Relaxed point defects in Mo2Te4SbAs3 (P3m1)

Each is one defect in a periodic cell, named by the atoms that it adds and removes. Nearby atoms may have rearranged, and its site needn't be the most stable one. Unless it was free, the lattice is the bulk crystal's, which may come from another functional.

One Mo vacancy (As18Mo11Sb6Te24, charge -2, atomic moments summing to 1.5 μB), loosely relaxed in r2SCAN+rVV10:
59
Lattice="0 0 11.9033 10.8452 6.2615 0 0 12.523 0" pbc="T T T"
Mo 1.583 1.005 0.04
Mo 3.596 4.311 0.043
Mo 9.089 7.245 0.031
Mo 1.767 7.325 0.034
Mo 5.445 7.337 0.039
Mo 7.356 10.3 0.019
Mo 0.012 10.433 0.042
Mo 0.056 4.153 0.053
Mo 7.194 4.335 0.1
Mo 3.482 10.229 0.052
Mo 9.18 13.442 0.062
Te 3.753 12.574 1.479
Te 7.284 12.447 1.743
Te 1.865 3.101 1.805
Te 5.414 3.185 1.767
Te 3.615 6.347 1.826
Te 9.121 9.335 1.826
Te 5.447 9.424 1.789
Te 8.991 15.609 1.769
Te 0.066 6.198 1.866
Te 7.246 6.367 1.857
Te 1.718 9.349 1.877
Te 10.81 18.712 1.886
Sb 7.221 4.222 4.911
Sb 3.557 10.518 4.972
Sb 0.004 4.154 5.05
As 5.365 7.303 5.125
As 7.223 10.484 5.116
As 8.993 13.546 5.123
As 5.417 13.56 5.113
As 3.592 4.213 5.194
As 1.806 7.28 5.169
As 1.74 1.022 5.314
As 9.088 7.296 5.26
As 0.006 10.512 5.291
As 5.381 5.272 6.511
As 3.598 8.333 6.482
As 5.476 11.53 6.493
As 8.952 11.527 6.529
As 7.209 14.584 6.457
As 9.025 5.237 6.595
As 1.863 5.267 6.586
As 10.823 8.32 6.678
Sb 7.177 8.382 6.738
As 1.791 11.508 6.68
Sb 3.66 14.618 6.792
Sb 10.807 14.578 6.766
Te 0.043 6.184 10.13
Te 1.735 9.361 10.114
Te 10.808 18.701 10.095
Te 1.853 3.111 10.189
Te 3.61 6.337 10.157
Te 7.228 6.299 10.153
Te 9.137 9.327 10.152
Te 5.426 9.412 10.178
Te 5.413 3.169 10.299
Te 7.232 12.475 10.313
Te 8.954 15.612 10.269
Te 3.755 12.58 10.549

One Mo vacancy (As18Mo11Sb6Te24, charge -4, atomic moments summing to 3.7 μB), loosely relaxed in r2SCAN+rVV10:
59
Lattice="0 0 11.9033 10.8452 6.2615 0 0 12.523 0" pbc="T T T"
Mo 9.066 7.292 0.046
Mo 5.425 7.382 0.047
Mo 7.437 10.387 0.01
Mo 9.193 13.402 0.014
Mo 10.78 16.66 0.047
Mo 0.089 4.127 0.072
Mo 3.686 4.372 0.119
Mo 7.179 4.371 0.094
Mo 1.831 7.297 0.052
Mo 3.417 10.379 0.102
Mo 1.654 13.399 0.114
Te 5.461 9.528 1.747
Te 7.217 12.525 1.679
Te 8.936 15.554 1.739
Te 1.93 3.056 1.798
Te 9.134 9.361 1.849
Te 5.442 3.255 1.928
Te 0.084 6.19 1.854
Te 3.648 6.405 1.894
Te 7.222 6.411 1.864
Te 1.67 9.329 1.871
Te 3.517 12.449 1.932
Te 10.726 18.683 1.893
Sb 7.248 4.27 4.847
Sb 3.526 10.364 4.895
As 5.42 13.557 4.884
As 7.252 10.439 5.028
As 9.042 13.541 5.048
Sb 0.038 4.143 5.053
As 3.578 4.285 5.115
As 1.692 1.006 5.175
As 1.834 7.298 5.346
As 5.345 7.335 5.284
As 9.066 7.294 5.345
As 10.791 16.752 5.289
As 5.456 11.542 6.299
As 7.182 14.562 6.295
As 5.394 5.207 6.506
As 8.94 11.527 6.463
As 1.867 5.218 6.644
As 1.802 11.502 6.564
Sb 3.674 14.599 6.598
As 0.026 2.047 6.676
As 9.017 5.229 6.665
As 3.61 8.346 6.693
Sb 7.197 8.453 6.811
Sb 10.738 14.589 6.818
Te 0.125 6.157 10.143
Te 9.186 9.346 10.14
Te 7.406 12.418 10.065
Te 10.8 18.706 10.15
Te 3.656 6.327 10.158
Te 7.213 6.349 10.159
Te 1.726 9.366 10.163
Te 1.957 3.045 10.306
Te 5.406 9.53 10.255
Te 3.616 12.512 10.316
Te 5.428 15.642 10.328
Te 8.905 15.587 10.257

One Mo vacancy (As18Mo11Sb6Te24, charge -6, atomic moments summing to 1.8 μB), relaxed in r2SCAN+rVV10:
59
Lattice="0 0 11.9033 10.8452 6.2615 0 0 12.523 0" pbc="T T T"
Mo 1.855 7.285 0.046
Mo 9.048 7.284 0.042
Mo 5.42 7.365 0.038
Mo 0.105 4.129 0.072
Mo 3.652 4.378 0.078
Mo 7.2 4.373 0.071
Mo 3.39 10.374 0.088
Mo 7.454 10.376 0.052
Mo 1.655 13.437 0.109
Mo 9.227 13.422 0.052
Mo 10.775 16.658 0.053
Te 5.436 9.524 1.735
Te 8.933 15.577 1.747
Te 1.943 3.071 1.791
Te 5.434 3.193 1.81
Te 7.33 12.48 1.8
Te 0.12 6.184 1.861
Te 3.661 6.373 1.885
Te 7.213 6.396 1.852
Te 1.67 9.32 1.868
Te 9.161 9.343 1.858
Te 3.53 12.474 1.867
Te 10.737 18.697 1.876
Sb 7.216 4.272 4.81
Sb 3.498 10.393 4.831
As 5.394 13.568 4.885
As 7.253 10.419 4.982
As 9.054 13.54 4.995
Sb 0.052 4.125 5.068
As 1.697 1.013 5.242
As 3.578 4.266 5.195
As 5.352 7.331 5.304
As 10.788 16.752 5.254
As 1.839 7.284 5.358
As 9.068 7.302 5.385
As 5.452 11.523 6.256
As 7.198 14.555 6.26
As 8.927 11.534 6.42
As 5.417 5.209 6.545
As 9.009 5.203 6.645
As 1.791 11.473 6.574
As 0.02 2.051 6.734
As 1.853 5.223 6.69
As 3.607 8.378 6.673
Sb 3.699 14.574 6.682
Sb 7.19 8.474 6.84
Sb 10.732 14.593 6.808
Te 3.656 6.334 10.131
Te 7.212 6.351 10.143
Te 5.416 3.186 10.247
Te 0.108 6.165 10.153
Te 1.711 9.352 10.156
Te 9.177 9.358 10.154
Te 7.353 12.467 10.2
Te 10.8 18.709 10.162
Te 1.94 3.051 10.284
Te 5.415 9.547 10.278
Te 3.574 12.51 10.284
Te 8.914 15.582 10.264

One Mo vacancy (As18Mo11Sb6Te24, charge -1, atomic moments summing to 2.4 μB), loosely relaxed in r2SCAN+rVV10:
59
Lattice="0 0 11.9033 10.8452 6.2615 0 0 12.523 0" pbc="T T T"
Mo 1.645 1.084 0.014
Mo 0.043 4.156 0.036
Mo 3.539 4.258 0.021
Mo 9.073 7.238 0.016
Mo 1.813 7.32 0.009
Mo 5.451 7.312 0.023
Mo 3.49 10.256 0.046
Mo 7.368 10.303 0.029
Mo 0.033 10.436 0.011
Mo 9.203 13.468 0.015
Mo 7.198 4.313 0.062
Te 3.728 12.565 1.494
Te 5.395 3.139 1.699
Te 7.276 12.449 1.667
Te 9.009 15.625 1.743
Te 1.832 3.114 1.821
Te 0.07 6.218 1.834
Te 3.619 6.304 1.804
Te 7.246 6.323 1.84
Te 9.122 9.317 1.816
Te 5.449 9.408 1.781
Te 10.844 18.732 1.834
Te 1.73 9.341 1.856
Sb 7.204 4.196 4.978
Sb 3.55 10.509 4.977
Sb 10.826 10.435 5.098
As 3.594 4.218 5.24
As 1.804 7.286 5.202
As 5.361 7.3 5.186
As 7.228 10.505 5.162
As 8.971 13.542 5.202
As 5.427 13.575 5.162
As 1.737 1.029 5.315
As 9.077 7.299 5.272
As 10.836 16.772 5.292
As 3.587 8.346 6.516
As 5.452 11.527 6.511
As 7.199 14.58 6.545
As 9.025 5.241 6.61
As 1.856 5.272 6.615
As 5.376 5.267 6.573
As 8.943 11.526 6.607
As 10.82 8.315 6.684
As 1.779 11.509 6.671
Sb 7.187 8.396 6.764
Sb 3.643 14.613 6.819
Sb 10.809 14.598 6.793
Te 1.815 3.134 10.137
Te 0.061 6.199 10.109
Te 3.631 6.301 10.14
Te 7.232 6.286 10.128
Te 9.125 9.334 10.141
Te 1.767 9.367 10.086
Te 10.836 18.734 10.104
Te 5.434 9.413 10.187
Te 8.982 15.627 10.224
Te 5.402 3.146 10.273
Te 7.266 12.464 10.265
Te 3.737 12.578 10.482

One Mo vacancy (As18Mo11Sb6Te24, charge -3, atomic moments summing to 2 μB), loosely relaxed in r2SCAN+rVV10:
59
Lattice="0 0 11.9033 10.8452 6.2615 0 0 12.523 0" pbc="T T T"
Mo 1.634 0.959 0.043
Mo 3.608 4.356 0.039
Mo 1.83 7.319 0.02
Mo 9.055 7.286 0.018
Mo 5.442 7.36 0.033
Mo 7.378 10.362 0.034
Mo 10.838 16.682 0.031
Mo 0.067 4.136 0.05
Mo 7.249 4.376 0.069
Mo 3.494 10.34 0.056
Mo 9.216 13.458 0.051
Te 5.43 3.175 1.732
Te 3.595 12.519 1.704
Te 7.274 12.493 1.703
Te 1.894 3.081 1.776
Te 0.111 6.2 1.846
Te 3.64 6.365 1.839
Te 9.121 9.341 1.827
Te 1.732 9.359 1.841
Te 5.444 9.467 1.776
Te 8.993 15.601 1.759
Te 7.229 6.379 1.852
Te 10.775 18.72 1.854
Sb 7.203 4.201 4.92
Sb 3.539 10.442 4.946
Sb 0.008 4.138 5.065
As 7.236 10.464 5.096
As 8.996 13.526 5.111
As 5.414 13.557 5.065
As 3.589 4.229 5.21
As 5.354 7.291 5.225
As 1.725 1.012 5.29
As 1.831 7.276 5.258
As 9.077 7.282 5.3
As 10.819 16.757 5.255
As 5.46 11.516 6.435
As 7.201 14.549 6.446
As 8.946 11.516 6.529
As 1.848 5.237 6.631
As 5.387 5.23 6.566
As 9.019 5.208 6.615
As 3.604 8.336 6.596
As 1.772 11.479 6.636
As 10.831 8.305 6.696
Sb 7.189 8.403 6.781
Sb 3.662 14.599 6.769
Sb 10.778 14.588 6.779
Te 0.091 6.184 10.14
Te 7.216 6.33 10.124
Te 3.649 6.353 10.128
Te 1.76 9.384 10.132
Te 9.138 9.361 10.147
Te 10.79 18.714 10.111
Te 1.88 3.086 10.213
Te 5.429 9.479 10.212
Te 8.969 15.605 10.244
Te 3.602 12.521 10.295
Te 7.267 12.497 10.288
Te 5.427 15.655 10.335

One Mo vacancy (As18Mo11Sb6Te24, charge -5, atomic moments summing to 0.9 μB), loosely relaxed in r2SCAN+rVV10:
59
Lattice="0 0 11.9033 10.8452 6.2615 0 0 12.523 0" pbc="T T T"
Mo 0.089 4.141 0.048
Mo 3.656 4.363 0.037
Mo 1.837 7.314 0.024
Mo 9.079 7.286 0.026
Mo 5.442 7.383 0.031
Mo 10.807 16.676 0.031
Mo 7.212 4.367 0.058
Mo 3.467 10.359 0.075
Mo 7.414 10.383 0.051
Mo 1.649 13.44 0.052
Mo 9.203 13.42 0.054
Te 8.957 15.583 1.741
Te 1.929 3.068 1.759
Te 5.434 3.177 1.769
Te 0.124 6.194 1.846
Te 3.655 6.363 1.843
Te 7.236 6.385 1.835
Te 1.706 9.343 1.841
Te 9.156 9.343 1.836
Te 5.452 9.495 1.767
Te 3.571 12.492 1.793
Te 7.37 12.445 1.859
Te 10.775 18.705 1.863
Sb 7.199 4.241 4.881
Sb 3.51 10.412 4.877
As 7.245 10.429 5.039
As 5.389 13.566 4.985
Sb 0.028 4.135 5.088
As 9.025 13.534 5.058
As 3.574 4.249 5.24
As 10.781 16.751 5.231
As 1.706 1.018 5.275
As 1.831 7.271 5.325
As 5.342 7.313 5.277
As 9.061 7.291 5.358
As 5.447 11.51 6.339
As 7.195 14.551 6.362
As 8.921 11.528 6.482
As 5.398 5.225 6.582
As 3.597 8.362 6.644
As 1.766 11.465 6.59
As 9.016 17.725 6.64
As 1.838 5.232 6.695
As 10.84 8.306 6.728
Sb 7.178 8.435 6.825
Sb 3.675 14.571 6.756
Sb 10.753 14.608 6.797
Te 0.096 6.188 10.139
Te 3.658 6.356 10.127
Te 7.228 6.351 10.138
Te 1.749 9.383 10.144
Te 10.8 18.71 10.117
Te 1.92 3.062 10.239
Te 5.425 3.221 10.196
Te 9.15 9.367 10.154
Te 5.435 9.521 10.238
Te 3.548 12.485 10.203
Te 8.938 15.577 10.25
Te 7.269 12.496 10.287

One Mo vacancy (As18Mo11Sb6Te24, charge +1, atomic moments summing to 1 μB), loosely relaxed in r2SCAN+rVV10:
59
Lattice="0 0 11.9033 10.8452 6.2615 0 0 12.523 0" pbc="T T T"
Mo 1.831 7.29 0.04
Mo 9.079 7.275 0.042
Mo 0.058 10.452 0.039
Mo 9.309 13.481 0.044
Mo 1.604 0.993 0.075
Mo 0.02 4.164 0.076
Mo 3.537 4.391 0.084
Mo 7.322 4.423 0.062
Mo 5.444 7.283 0.055
Mo 3.508 10.249 0.071
Mo 7.38 10.23 0.066
Te 3.676 12.524 1.528
Te 7.226 12.527 1.52
Te 5.45 15.616 1.537
Te 1.831 3.101 1.827
Te 5.432 9.381 1.811
Te 9.045 15.626 1.765
Te 0.098 6.204 1.894
Te 3.623 6.353 1.896
Te 7.252 6.352 1.895
Te 1.745 9.335 1.865
Te 9.126 9.313 1.878
Te 10.796 18.713 1.892
Sb 3.555 10.521 4.92
Sb 7.162 4.157 4.96
Sb 10.808 10.432 5.031
As 1.787 7.295 5.142
As 5.349 7.284 5.143
As 7.206 10.528 5.142
As 3.595 4.209 5.212
As 9.061 7.301 5.177
As 5.423 13.583 5.193
As 8.938 13.55 5.206
As 10.823 16.754 5.187
As 1.744 1.03 5.272
As 3.576 8.349 6.447
As 9.025 5.241 6.504
As 1.835 5.276 6.538
As 5.362 5.266 6.546
As 5.426 11.517 6.501
As 10.796 8.303 6.603
As 1.745 11.487 6.588
As 8.943 11.518 6.57
As 7.187 14.584 6.575
Sb 7.186 8.385 6.697
Sb 10.809 14.617 6.746
Sb 3.609 2.099 6.812
Te 0.101 6.181 10.115
Te 3.647 6.324 10.126
Te 7.252 6.335 10.114
Te 9.142 9.346 10.141
Te 1.786 9.354 10.127
Te 10.829 18.739 10.111
Te 1.836 3.118 10.23
Te 5.44 9.383 10.206
Te 9.051 15.639 10.235
Te 3.67 12.535 10.46
Te 7.223 12.515 10.483
Te 5.434 15.615 10.524

One Sb vacancy (As18Mo12Sb5Te24, charge +1), relaxed in r2SCAN+rVV10:
59
Lattice="0 0 11.9033 10.8452 6.2615 0 0 12.523 0" pbc="T T T"
Mo 3.635 4.18 0.045
Mo 7.24 10.45 0.045
Mo 1.819 13.569 0.038
Mo 5.44 13.57 0.046
Mo 0.015 4.172 0.06
Mo 1.826 7.301 0.053
Mo 5.429 7.309 0.06
Mo 9.064 7.309 0.053
Mo 3.627 10.444 0.054
Mo 0.017 10.451 0.052
Mo 9.036 13.567 0.055
Mo 7.239 16.701 0.057
Te 1.826 3.122 1.811
Te 3.621 6.246 1.83
Te 0 6.265 1.816
Te 7.248 6.273 1.82
Te 1.813 9.39 1.817
Te 5.435 9.4 1.816
Te 9.033 9.397 1.819
Te 0.03 12.536 1.843
Te 3.62 12.53 1.811
Te 7.223 12.522 1.83
Te 5.429 15.651 1.812
Te 9.057 15.658 1.818
Sb 0.008 4.147 5.004
Sb 7.26 4.202 4.951
Sb 3.59 10.434 5.002
As 3.724 3.937 5.18
As 1.88 7.132 5.227
As 5.336 7.258 5.182
As 9.119 7.321 5.223
As 0.023 10.469 5.2
As 7.122 10.592 5.203
As 8.914 13.515 5.164
As 5.168 13.796 5.165
As 1.935 13.599 5.283
As 5.348 5.15 6.503
As 8.952 11.503 6.547
As 1.781 11.552 6.548
As 7.074 14.581 6.483
As 9.082 17.764 6.54
As 0.105 2.029 6.566
As 1.957 5.008 6.57
As 3.592 8.269 6.565
As 5.306 11.72 6.55
Sb 7.173 8.391 6.729
Sb 10.801 14.542 6.724
Te 1.826 3.137 10.173
Te 0.007 6.257 10.192
Te 3.632 6.268 10.178
Te 7.238 6.269 10.194
Te 1.823 9.397 10.187
Te 5.428 9.397 10.186
Te 9.055 9.4 10.187
Te 0.016 12.528 10.179
Te 3.633 12.533 10.17
Te 7.239 12.53 10.169
Te 5.435 15.652 10.171
Te 9.049 15.656 10.193

One Sb vacancy (As18Mo12Sb5Te24, charge -1), loosely relaxed in r2SCAN+rVV10:
59
Lattice="0 0 11.9033 10.8452 6.2615 0 0 12.523 0" pbc="T T T"
Mo 1.819 1.057 0.026
Mo 3.614 4.182 0.015
Mo 1.82 7.302 0.02
Mo 5.424 7.314 0.038
Mo 9.035 7.312 0.038
Mo 0.002 10.445 0.024
Mo 7.24 10.438 0.039
Mo 10.842 10.445 0.011
Mo 5.435 13.568 0.027
Mo 9.046 13.566 0.037
Mo 3.623 10.44 0.057
Mo 7.237 16.7 0.061
Te 0.008 0.009 1.796
Te 5.406 3.131 1.809
Te 1.799 3.154 1.791
Te 0.016 6.257 1.803
Te 3.617 6.257 1.801
Te 7.227 6.273 1.822
Te 1.802 9.385 1.808
Te 5.439 9.398 1.822
Te 9.052 9.404 1.816
Te 3.624 12.54 1.809
Te 7.235 12.521 1.81
Te 9.056 15.647 1.813
As 1.638 1.252 5.077
Sb 3.635 10.503 5.107
As 9.154 13.293 5.145
Sb 7.233 16.622 5.118
As 5.314 7.258 5.216
As 9.055 7.315 5.199
As 7.39 10.467 5.249
As 5.492 13.506 5.196
As 10.819 16.779 5.159
As 3.39 4.253 5.262
As 1.821 7.187 5.297
As 10.679 8.701 6.416
As 9.577 11.098 6.459
As 1.656 11.716 6.5
As 5.234 5.195 6.582
As 9.11 5.273 6.592
As 3.556 8.298 6.615
As 5.584 11.51 6.61
As 7.349 14.365 6.553
Sb 3.56 2.057 6.708
Sb 7.172 8.312 6.745
Sb 10.8 14.628 6.72
As 1.701 5.242 6.758
Te 1.8 3.136 10.144
Te -0.001 0.02 10.162
Te 7.224 6.249 10.178
Te 0 6.273 10.151
Te 3.63 6.268 10.154
Te 1.822 9.405 10.168
Te 5.421 9.402 10.178
Te 9.028 9.389 10.161
Te 3.625 12.51 10.171
Te 7.243 12.516 10.16
Te 5.442 15.658 10.168
Te 9.026 15.659 10.176

One As vacancy (As17Mo12Sb6Te24, charge -1), relaxed in r2SCAN+rVV10:
59
Lattice="0 0 11.9033 10.8452 6.2615 0 0 12.523 0" pbc="T T T"
Mo 1.809 1.045 0.032
Mo 0.012 4.171 0.037
Mo 3.623 4.184 0.027
Mo 7.24 4.184 0.047
Mo 1.812 7.304 0.019
Mo 5.425 7.306 0.021
Mo 9.044 7.312 0.021
Mo 0.009 10.44 0.024
Mo 3.615 10.441 0.044
Mo 7.225 10.448 0.004
Mo 9.039 13.574 0.008
Te 0.001 0.002 1.802
Te 1.824 3.13 1.808
Te 3.617 6.266 1.798
Te 7.238 6.278 1.807
Te 1.804 9.383 1.804
Te 5.433 9.393 1.795
Te 9.022 9.403 1.79
Te 3.632 12.542 1.801
Te 7.22 12.538 1.773
Te 10.839 12.532 1.796
Te 5.423 15.639 1.796
Te 9.052 15.648 1.799
Sb 7.21 4.176 5.101
Sb 3.562 10.415 5.092
Sb 10.834 10.436 5.066
As 3.736 4.056 5.211
As 5.321 7.292 5.216
As 9.178 7.367 5.234
As 7.089 10.683 5.16
As 8.745 13.564 5.222
As 10.808 16.769 5.198
As 1.868 7.146 5.269
As 1.918 13.548 5.275
As 0.12 2.06 6.631
As 1.925 5.085 6.612
As 5.347 5.264 6.597
As 9.058 5.309 6.582
As 3.572 8.269 6.636
As 1.701 11.5 6.6
As 8.912 11.522 6.57
As 5.301 11.621 6.622
Sb 7.189 8.493 6.676
Sb 4.265 14.256 6.656
Sb 10.706 14.564 6.689
As 7.153 14.676 6.758
Te 7.232 12.529 10.125
Te 0.002 0.004 10.157
Te 1.82 3.127 10.157
Te 5.434 3.159 10.157
Te 0.006 6.247 10.157
Te 3.614 6.261 10.153
Te 7.235 6.259 10.157
Te 1.816 9.396 10.157
Te 5.404 9.396 10.158
Te 9.051 9.399 10.155
Te 3.597 12.513 10.155
Te 9.036 15.671 10.162
Mo 5.423 13.572 11.891

One Te vacancy (As18Mo12Sb6Te23, charge -2, atomic moments summing to 1.8 μB), relaxed in r2SCAN+rVV10:
59
Lattice="0 0 11.9033 10.8452 6.2615 0 0 12.523 0" pbc="T T T"
Mo 0.005 4.192 0.031
Mo 3.582 4.182 0.002
Mo 7.222 4.172 0.027
Mo 3.63 10.436 0.03
Mo 5.412 13.535 0
Mo 1.823 1.052 0.12
Mo 9.034 7.314 0.111
Mo 0.004 10.428 0.115
Te 0.004 0.003 1.821
Te 5.387 3.111 1.762
Te 1.808 3.157 1.821
Te 0.005 6.311 1.756
Te 3.623 6.268 1.764
Te 7.21 6.256 1.812
Te 1.83 9.383 1.816
Te 5.466 9.379 1.754
Te 9.038 9.417 1.815
Te 3.638 12.514 1.821
Te 7.236 12.523 1.765
Te 9.018 15.644 1.816
Sb 7.194 4.161 5.047
Sb 3.617 10.415 5.044
Sb 10.822 10.452 5.036
As 1.76 1.019 5.158
As 3.614 4.233 5.235
As 1.843 7.274 5.24
As 9.045 7.285 5.167
As 5.467 13.536 5.233
As 10.83 16.723 5.165
As 5.359 7.269 5.279
As 7.22 10.484 5.255
As 8.97 13.531 5.264
As 9.092 5.251 6.546
As 10.835 8.272 6.543
As 1.732 11.514 6.547
As 1.839 5.232 6.608
As 5.371 5.227 6.646
As 3.593 8.3 6.639
As 5.45 11.505 6.618
As 8.99 11.495 6.64
As 7.212 14.563 6.634
Sb 3.589 2.073 6.765
Sb 7.243 8.337 6.802
Sb 10.839 14.625 6.787
Te 3.615 6.259 10.127
Te 7.227 12.525 10.126
Te 1.747 3.057 10.172
Te 5.407 3.122 10.166
Te 7.326 6.246 10.168
Te 0.007 6.279 10.162
Te 9.104 9.32 10.166
Te 5.437 9.399 10.157
Te 1.775 9.489 10.168
Te 3.518 12.51 10.17
Te 9.072 15.748 10.169
Mo 1.837 7.338 11.898
Mo 5.441 7.285 11.895
Mo 7.272 10.445 11.896
Mo 9.022 13.598 11.899

One Te vacancy (As18Mo12Sb6Te23, charge -4), relaxed in r2SCAN+rVV10:
59
Lattice="0 0 11.9033 10.8452 6.2615 0 0 12.523 0" pbc="T T T"
Mo 3.603 4.179 0.018
Mo 1.835 7.307 0.009
Mo 5.434 7.313 0.014
Mo 3.758 10.492 0.042
Mo 10.731 10.542 0.043
Mo 5.349 13.555 0.001
Mo 9.084 13.646 0
Mo 9.181 7.506 0.136
Mo 1.908 13.36 0.147
Mo 7.22 16.558 0.058
Mo 10.648 16.707 0.14
Te 1.753 3.088 1.733
Te 7.297 6.259 1.736
Te 1.812 9.442 1.735
Te 7.241 12.529 1.707
Te 5.347 3.094 1.799
Te 3.631 6.262 1.783
Te 0.019 6.35 1.802
Te 5.498 9.362 1.798
Te 0.004 12.517 1.836
Te 9.031 9.484 1.885
Te 3.692 12.492 1.891
Te 8.991 15.611 1.888
Sb 7.143 4.134 4.926
As 9.028 7.31 4.988
As 0.004 10.433 5.043
Sb 10.841 10.498 5.034
Sb 3.636 10.387 5.076
As 1.787 13.55 5.1
As 3.579 4.238 5.278
As 1.857 7.268 5.317
As 5.322 7.272 5.267
As 7.211 10.505 5.273
As 5.444 13.528 5.294
As 8.963 13.526 5.263
As 9.08 5.263 6.354
As 10.8 8.248 6.435
As 1.692 11.514 6.483
As 5.401 5.22 6.615
As 7.219 14.602 6.623
As 1.827 5.226 6.694
As 3.61 8.293 6.713
Sb 7.281 8.293 6.736
As 5.448 11.494 6.68
As 8.995 11.497 6.658
Sb 3.543 2.07 6.806
Sb 10.815 14.678 6.779
Te 0.022 6.315 10.141
Te 3.632 6.255 10.137
Te 5.464 9.363 10.135
Te 9.112 9.368 10.098
Te 3.547 12.482 10.107
Te 9.032 15.741 10.114
Te 5.38 3.122 10.152
Te 7.234 12.531 10.186
Te 1.675 2.971 10.304
Te 7.43 6.236 10.302
Te 1.75 9.56 10.28
Mo 7.283 10.38 11.897

One Te vacancy (As18Mo12Sb6Te23, charge -3, atomic moments summing to 0.9 μB), relaxed in r2SCAN+rVV10:
59
Lattice="0 0 11.9033 10.8452 6.2615 0 0 12.523 0" pbc="T T T"
Mo 3.596 4.18 0.01
Mo 5.407 7.281 0.013
Mo 7.283 10.423 0.001
Mo 3.76 10.474 0.043
Mo 10.783 10.53 0.03
Mo 7.213 16.666 0.038
Mo 1.912 13.308 0.116
Mo 10.796 16.758 0.11
Mo 8.998 7.402 0.161
Te 1.77 3.05 1.725
Te 7.247 12.54 1.744
Te 5.364 3.105 1.774
Te 7.177 6.245 1.818
Te 3.583 6.259 1.779
Te 10.824 6.294 1.838
Te 0.002 6.354 1.782
Te 1.852 9.422 1.757
Te 5.504 9.357 1.791
Te 9.014 15.662 1.833
Te 9.039 9.476 1.854
Te 3.708 12.492 1.876
As 9.03 7.307 5.013
Sb 10.842 10.497 5.024
Sb 7.154 16.649 4.964
As 0.007 10.437 5.064
Sb 3.636 10.394 5.089
As 1.788 13.545 5.111
As 3.587 4.237 5.274
As 1.853 7.273 5.325
As 5.324 7.271 5.276
As 7.215 10.51 5.267
As 5.457 13.532 5.303
As 8.965 13.533 5.291
As 9.089 5.266 6.382
As 10.807 8.255 6.44
As 1.694 11.517 6.505
As 5.398 5.219 6.627
As 1.825 5.22 6.68
As 3.611 8.298 6.714
Sb 7.277 8.307 6.739
As 5.457 11.493 6.679
As 9.001 11.49 6.657
As 7.219 14.597 6.654
Sb 3.548 2.072 6.802
Sb 10.82 14.683 6.799
Te 3.599 6.251 10.124
Te 3.593 12.46 10.094
Te 10.842 12.58 10.129
Te 5.39 3.128 10.156
Te 7.324 6.258 10.219
Te 9.105 9.341 10.152
Te 5.474 9.364 10.151
Te 1.808 9.542 10.219
Te 7.242 12.529 10.151
Te 9.065 15.766 10.158
Te 1.705 2.947 10.279
Mo 1.818 7.322 11.892
Mo 5.397 13.546 11.897
Mo 9.047 13.633 11.901

One interstitial Mo atom (As18Mo13Sb6Te24, charge +2), loosely relaxed in r2SCAN+rVV10:
61
Lattice="0 0 11.9033 10.8452 6.2615 0 0 12.523 0" pbc="T T T"
Mo 0.025 4.186 0.029
Mo 3.634 10.448 0.029
Te 7.245 6.263 1.701
Te 5.447 15.663 1.699
Te 9.043 15.664 1.702
Te 1.849 3.148 1.78
Te 0.014 6.293 1.773
Te 3.622 6.273 1.758
Te 1.797 9.408 1.767
Te 5.455 9.389 1.774
Te 9.05 9.376 1.765
Te 0.02 12.532 1.761
Te 3.653 12.548 1.781
Te 7.238 12.539 1.76
Sb 7.186 4.159 4.965
Sb 3.594 10.415 5.149
Sb 10.813 10.434 5.149
As 1.849 7.254 5.315
As 7.204 10.502 5.343
As 1.721 0.998 5.352
As 9.025 7.26 5.393
As 8.963 13.54 5.443
As 5.43 13.554 5.444
As 10.795 16.721 5.386
As 3.604 4.194 5.45
As 5.36 7.261 5.459
As 1.808 5.247 6.738
As 8.949 5.168 6.694
As 10.813 8.294 6.724
As 1.74 11.482 6.723
As 5.436 11.476 6.747
As 7.207 14.689 6.739
As 5.477 5.16 6.75
As 3.56 8.295 6.752
As 8.971 11.474 6.758
Sb 0.032 8.319 6.914
Sb 7.219 8.391 6.935
Sb 3.541 2.046 6.962
Mo 7.232 4.176 8.361
Te 1.792 3.145 10.141
Te 0.024 6.24 10.139
Te 3.607 6.285 10.089
Te 7.242 6.312 10.088
Te 1.854 9.42 10.137
Te 5.418 9.427 10.142
Te 9.083 9.424 10.142
Te 0.047 12.543 10.086
Te 3.619 12.5 10.14
Te 7.248 12.507 10.088
Te 5.401 15.639 10.091
Te 9.086 15.638 10.09
Mo 7.248 4.187 11.812
Mo 3.621 4.213 11.861
Mo 1.825 7.325 11.885
Mo 5.409 7.313 11.864
Mo 9.089 7.302 11.857
Mo 7.255 10.448 11.891
Mo 0.022 10.477 11.861
Mo 1.83 13.578 11.894
Mo 5.455 13.552 11.857
Mo 9.038 13.551 11.865
